Relaxed structures: Fm-3m Rh(100) on Fm-3m YSb(100)

5 cells of Rh(100) on 2 of YSb(100), with [031] along [001]; the film is strained by +3.2% and +3.2% in the plane and −2.8% along its normal. The learned potential PET-MAD placed the film on the substrate, for up to three pairs of terminations. DFT then relaxed up to 6 Å on each side of the interface, with the rest of the substrate held and the rest of the film rigid, and the same atoms of each slab alone.

The interface (Rh35Sb8Y8), relaxed in r2SCAN+rVV10:
51
Lattice="4.3787 4.3787 0 -4.3787 4.3787 0 0 0 35.84" pbc="T T F"
Sb -0.003 0.008 6.713
Sb -0.003 4.386 6.713
Y -2.193 2.198 6.962
Y 2.186 2.198 6.962
Y 0.001 0.006 9.871
Y 0.001 4.385 9.871
Sb -2.191 2.196 9.951
Sb 2.188 2.196 9.951
Y -2.145 2.183 13.021
Y 2.155 2.19 13.021
Sb 0.002 4.407 12.959
Sb 0.008 8.724 12.958
Y 0.021 4.787 16.005
Y -0.001 8.319 16.003
Sb 1.763 2.098 16.215
Sb -1.738 2.254 16.233
Rh -2.19 4.361 18.001
Rh -0.464 0.883 18.279
Rh 0.464 3.441 18.27
Rh 1.233 6.093 18.299
Rh -1.229 6.994 18.3
Rh 1.349 1.64 20.057
Rh -1.344 2.691 20.056
Rh 2.188 4.352 20.07
Rh -0.429 5.2 20.079
Rh 0.435 7.886 20.08
Rh -0.443 0.864 21.876
Rh 0.446 3.466 21.878
Rh -2.188 4.354 21.927
Rh 1.324 6.111 21.888
Rh -1.32 6.975 21.888
Rh 1.315 1.726 23.733
Rh -1.312 2.602 23.733
Rh 2.191 4.354 23.733
Rh -0.436 5.229 23.733
Rh 0.44 7.857 23.733
Rh -0.436 0.851 25.574
Rh 0.439 3.478 25.574
Rh -2.188 4.354 25.574
Rh 1.315 6.105 25.574
Rh -1.312 6.981 25.574
Rh 1.314 1.724 27.42
Rh -1.313 2.6 27.42
Rh 2.19 4.351 27.42
Rh -0.437 5.227 27.42
Rh 0.439 7.854 27.42
Rh -0.434 0.847 29.144
Rh 0.441 3.474 29.144
Rh -2.186 4.35 29.144
Rh 1.317 6.101 29.144
Rh -1.31 6.977 29.144

The strained slab of Fm-3m Rh(100) alone (Rh35), relaxed in r2SCAN+rVV10:
35
Lattice="4.3787 4.3787 0 -4.3787 4.3787 0 0 0 24" pbc="T T F"
Rh -0.432 0.843 6.568
Rh 0.444 3.47 6.568
Rh -2.184 4.346 6.568
Rh 1.319 6.097 6.568
Rh -1.308 6.973 6.568
Rh 1.319 1.719 8.309
Rh -1.308 2.594 8.309
Rh 2.195 4.346 8.309
Rh -0.432 5.222 8.309
Rh 0.443 7.849 8.309
Rh -0.432 0.843 10.153
Rh 0.443 3.47 10.153
Rh -2.184 4.346 10.153
Rh 1.319 6.098 10.153
Rh -1.308 6.973 10.153
Rh 1.319 1.719 11.999
Rh -1.308 2.595 11.999
Rh 2.195 4.346 11.999
Rh -0.432 5.222 11.999
Rh 0.443 7.849 11.999
Rh -0.433 0.844 13.84
Rh 0.443 3.471 13.84
Rh -2.184 4.346 13.84
Rh 1.319 6.098 13.84
Rh -1.308 6.974 13.84
Rh 1.318 1.717 15.686
Rh -1.309 2.593 15.686
Rh 2.194 4.344 15.686
Rh -0.433 5.22 15.686
Rh 0.442 7.847 15.686
Rh -0.43 0.84 17.41
Rh 0.445 3.467 17.41
Rh -2.182 4.343 17.41
Rh 1.321 6.094 17.41
Rh -1.306 6.97 17.41
